Relaxed structures: R3m RbIO3(11-20) on Pm-3m SrTiO3(110)

3 cells of RbIO3(11-20) on 4 of SrTiO3(110), with [0001] along [001]; the film is strained by +0.9% and +0.7% in the plane and −0.5% along its normal. The learned potential PET-MAD placed the film on the substrate, for up to three pairs of terminations. DFT then relaxed up to 6 Å on each side of the interface, with the rest of the substrate held and the rest of the film rigid, and the same atoms of each slab alone.

The interface (18 I, 138 O, 18 Rb, 28 Sr and 28 Ti atoms), relaxed in r2SCAN+rVV10:
230
Lattice="7.804 0 0 0 11.0365 0 0 0 51.2" pbc="T T F"
O 1.954 4.438 6.653
O 5.856 4.438 6.653
O 1.954 9.956 6.653
O 5.856 9.956 6.653
O 0.002 2.602 7.558
O 3.904 2.602 7.558
O 0.002 8.12 7.558
O 3.904 8.12 7.558
Sr 0.002 0.075 7.735
Sr 3.904 0.075 7.735
Ti 1.952 3.034 7.681
Ti 5.854 3.034 7.681
Sr 0.002 5.593 7.735
Sr 3.904 5.593 7.735
Ti 1.952 8.552 7.681
Ti 5.854 8.552 7.681
O 1.952 1.203 8.971
O 5.854 1.203 8.971
O 1.952 6.721 8.971
O 5.854 6.721 8.971
O 1.951 3.964 9.232
O 5.853 3.964 9.232
O 1.951 9.482 9.232
O 5.853 9.482 9.232
Ti 1.953 0.065 10.459
Ti 5.855 0.065 10.459
Sr 0.001 2.793 10.505
Sr 3.903 2.793 10.505
O 0 5.502 10.466
O 3.902 5.502 10.466
Ti 1.953 5.583 10.459
Ti 5.855 5.583 10.459
Sr 0.001 8.312 10.505
Sr 3.903 8.312 10.505
O 0 11.02 10.466
O 3.902 11.02 10.466
O 1.951 1.38 11.851
O 5.853 1.38 11.851
O 1.951 4.139 11.851
O 5.853 4.139 11.851
O 1.951 6.898 11.851
O 5.853 6.898 11.851
O 1.951 9.657 11.851
O 5.853 9.657 11.851
Sr 0 0 13.231
Sr 3.902 0 13.231
O 0 2.759 13.231
Ti 1.951 2.759 13.231
O 3.902 2.759 13.231
Ti 5.853 2.759 13.231
Sr 0 5.518 13.231
Sr 3.902 5.518 13.231
O 0 8.277 13.231
Ti 1.951 8.277 13.231
O 3.902 8.277 13.231
Ti 5.853 8.277 13.231
O 1.951 1.38 14.611
O 5.853 1.38 14.611
O 1.951 4.139 14.611
O 5.853 4.139 14.611
O 1.951 6.898 14.611
O 5.853 6.898 14.611
O 1.951 9.657 14.611
O 5.853 9.657 14.611
O 0 0 15.99
Ti 1.951 0 15.99
O 3.902 0 15.99
Ti 5.853 0 15.99
Sr 0 2.759 15.99
Sr 3.902 2.759 15.99
O 0 5.518 15.99
Ti 1.951 5.518 15.99
O 3.902 5.518 15.99
Ti 5.853 5.518 15.99
Sr 0 8.277 15.99
Sr 3.902 8.277 15.99
O 1.951 1.38 17.37
O 5.853 1.38 17.37
O 1.951 4.139 17.37
O 5.853 4.139 17.37
O 1.951 6.898 17.37
O 5.853 6.898 17.37
O 1.951 9.657 17.37
O 5.853 9.657 17.37
Sr 0 0 18.749
Sr 3.902 0 18.749
O 0 2.759 18.749
Ti 1.951 2.759 18.749
O 3.902 2.759 18.749
Ti 5.853 2.759 18.749
Sr 0 5.518 18.749
Sr 3.902 5.518 18.749
O 0 8.277 18.749
Ti 1.951 8.277 18.749
O 3.902 8.277 18.749
Ti 5.853 8.277 18.749
O 1.952 4.14 20.09
O 5.854 4.163 20.061
O 1.948 9.664 20.086
O 5.856 9.682 20.069
O 1.926 1.395 20.167
O 5.885 1.41 20.213
O 1.919 6.905 20.184
O 5.879 6.923 20.172
O 3.909 0.004 21.461
Ti 1.972 0.057 21.515
Sr 3.867 2.733 21.465
Sr 0.017 2.759 21.503
O -0.001 5.425 21.534
Ti 1.939 5.521 21.518
O 3.896 5.514 21.46
Ti 5.848 5.56 21.482
Sr 3.924 8.279 21.456
Sr 7.802 8.296 21.479
Ti 5.852 0.008 21.552
O 0.003 10.967 21.562
O 5.739 3.945 22.715
O 5.797 9.418 22.706
O 2.012 3.956 22.774
O 2.057 9.504 22.756
O 1.95 1.205 22.986
O 1.964 6.673 23.039
O 5.858 6.658 22.985
O 5.834 1.147 23.093
Sr 3.915 5.538 24.122
O 0.048 8.128 24.121
Sr 0.108 0.03 24.229
Ti 5.819 2.935 24.19
Ti 1.992 8.403 24.172
O 7.723 2.728 24.261
Sr 7.742 5.532 24.255
O 3.933 8.068 24.346
Ti 5.913 8.436 24.292
O 3.865 2.542 24.401
Ti 1.988 2.979 24.375
Sr 3.89 11.007 24.353
O 6.019 9.884 25.253
O 5.682 4.249 25.409
O 1.963 4.441 25.396
O 1.889 9.641 25.453
O 1.662 1.678 26.002
O 6.491 6.93 26.131
O 3.991 10.968 26.833
I 0.504 2.154 27.366
I 5.668 5.987 27.49
Rb 4.225 2.632 27.559
O 3.651 8.226 27.575
I 2.86 9.859 27.73
Rb 1.601 6.131 27.833
O 6.863 4.696 27.897
Rb 6.427 9.657 27.906
O 0.635 0.556 28.151
O 1.544 3.148 28.442
O 6.091 7.037 28.898
O 6.102 1.531 29.437
O 3.756 4.981 29.441
O 1.017 8.594 29.41
O 3.534 10.335 29.371
I 5.352 0.613 30.814
I 2.807 4.249 30.816
I 0.156 7.912 30.847
Rb 3.976 7.92 30.82
O 6.307 10.094 30.791
Rb 1.349 0.497 30.937
O 3.594 2.624 30.92
Rb 6.559 4.225 30.868
O 0.985 6.286 30.898
O 6.244 1.412 32.188
O 3.643 5.091 32.188
O 1.042 8.77 32.188
O 1.038 3.248 32.676
O 6.24 6.927 32.676
O 3.639 10.606 32.676
O 0.838 0.701 34.004
I 0.122 2.381 34.005
Rb 3.908 2.37 34.006
O 6.041 4.38 34.004
Rb 1.307 6.049 34.006
I 5.325 6.06 34.005
O 3.44 8.059 34.004
I 2.723 9.739 34.005
Rb 6.51 9.728 34.006
O 1.042 3.252 35.329
O 6.244 6.931 35.329
O 3.643 10.61 35.329
O 6.24 1.409 35.817
O 3.639 5.088 35.817
O 1.038 8.767 35.817
Rb 1.307 0.531 37.147
I 5.325 0.541 37.146
O 3.44 2.541 37.145
I 2.723 4.22 37.146
Rb 6.51 4.21 37.147
O 0.838 6.22 37.145
I 0.122 7.899 37.146
Rb 3.908 7.888 37.147
O 6.041 9.898 37.145
O 6.244 1.412 38.47
O 3.643 5.091 38.47
O 1.042 8.77 38.47
O 1.038 3.248 38.958
O 6.24 6.927 38.958
O 3.639 10.606 38.958
O 0.987 0.783 40.29
I 0.122 2.403 40.307
Rb 3.873 2.401 40.282
O 6.19 4.462 40.29
Rb 1.272 6.08 40.282
I 5.325 6.082 40.307
O 3.588 8.141 40.29
I 2.724 9.761 40.307
Rb 6.474 9.758 40.282
O 0.944 3.143 41.769
O 6.146 6.822 41.769
O 3.545 10.501 41.769
O 6.036 1.296 41.863
O 3.434 4.974 41.863
O 0.833 8.653 41.863
Rb 1.399 0.582 43.385
O 3.651 2.648 43.434
Rb 6.602 4.261 43.385
O 1.05 6.327 43.434
Rb 4.001 7.94 43.385
O 6.253 10.006 43.434
I 5.512 0.646 43.489
I 2.911 4.325 43.489
I 0.309 8.004 43.489
O 6.685 1.545 44.539
O 4.084 5.224 44.539
O 1.482 8.902 44.539

The strained slab of R3m RbIO3(11-20) alone (18 I, 54 O and 18 Rb atoms), relaxed in r2SCAN+rVV10:
90
Lattice="7.804 0 0 0 11.0365 0 0 0 32" pbc="T T F"
O 1.528 3.417 7.071
O 6.732 7.096 7.075
O 4.128 10.774 7.069
I 0.376 2.513 8.112
I 5.58 6.192 8.114
I 2.978 9.872 8.113
O 1.135 0.858 8.165
Rb 4.064 2.463 8.202
O 6.339 4.538 8.168
Rb 1.465 6.142 8.201
O 3.741 8.219 8.173
Rb 6.665 9.823 8.201
O 0.901 3.158 9.722
O 6.103 6.836 9.725
O 3.5 10.524 9.721
O 6.208 1.351 9.823
O 3.608 5.027 9.822
O 1.007 8.708 9.822
Rb 1.349 0.601 11.317
I 5.398 0.611 11.275
O 3.662 2.688 11.286
I 2.797 4.289 11.276
Rb 6.553 4.278 11.316
O 1.062 6.368 11.284
I 0.196 7.968 11.275
Rb 3.951 7.96 11.317
O 6.263 10.047 11.283
O 6.309 1.447 12.614
O 3.707 5.126 12.614
O 1.106 8.805 12.614
O 1.102 3.283 13.102
O 6.305 6.962 13.102
O 3.703 10.641 13.102
O 0.903 0.736 14.43
I 0.186 2.416 14.431
Rb 3.973 2.405 14.432
O 6.105 4.415 14.43
Rb 1.371 6.084 14.432
I 5.389 6.095 14.431
O 3.504 8.094 14.43
I 2.788 9.774 14.431
Rb 6.574 9.763 14.432
O 1.106 3.287 15.755
O 6.309 6.966 15.755
O 3.707 10.644 15.755
O 6.305 1.444 16.243
O 3.703 5.123 16.243
O 1.102 8.801 16.243
Rb 1.371 0.566 17.573
I 5.389 0.576 17.572
O 3.504 2.576 17.571
Rb 6.574 4.244 17.573
I 2.788 4.255 17.572
O 0.903 6.254 17.571
I 0.186 7.934 17.572
Rb 3.973 7.923 17.573
O 6.105 9.933 17.571
O 6.309 1.447 18.896
O 3.707 5.126 18.896
O 1.106 8.805 18.896
O 1.102 3.283 19.384
O 6.305 6.962 19.384
O 3.703 10.641 19.384
O 1.051 0.818 20.716
I 0.187 2.438 20.733
Rb 3.937 2.436 20.708
O 6.254 4.497 20.716
Rb 1.336 6.115 20.708
I 5.389 6.117 20.733
O 3.653 8.176 20.716
I 2.788 9.796 20.733
Rb 6.539 9.793 20.708
O 1.008 3.178 22.195
O 6.21 6.857 22.195
O 3.609 10.536 22.195
O 6.1 1.331 22.289
O 3.499 5.009 22.289
O 0.897 8.688 22.289
Rb 1.464 0.617 23.811
Rb 6.666 4.296 23.811
Rb 4.065 7.975 23.811
I 5.576 0.681 23.915
O 3.715 2.683 23.86
I 2.975 4.36 23.915
O 1.114 6.362 23.86
I 0.374 8.039 23.915
O 6.317 10.041 23.86
O 6.75 1.58 24.965
O 4.148 5.259 24.965
O 1.547 8.937 24.965
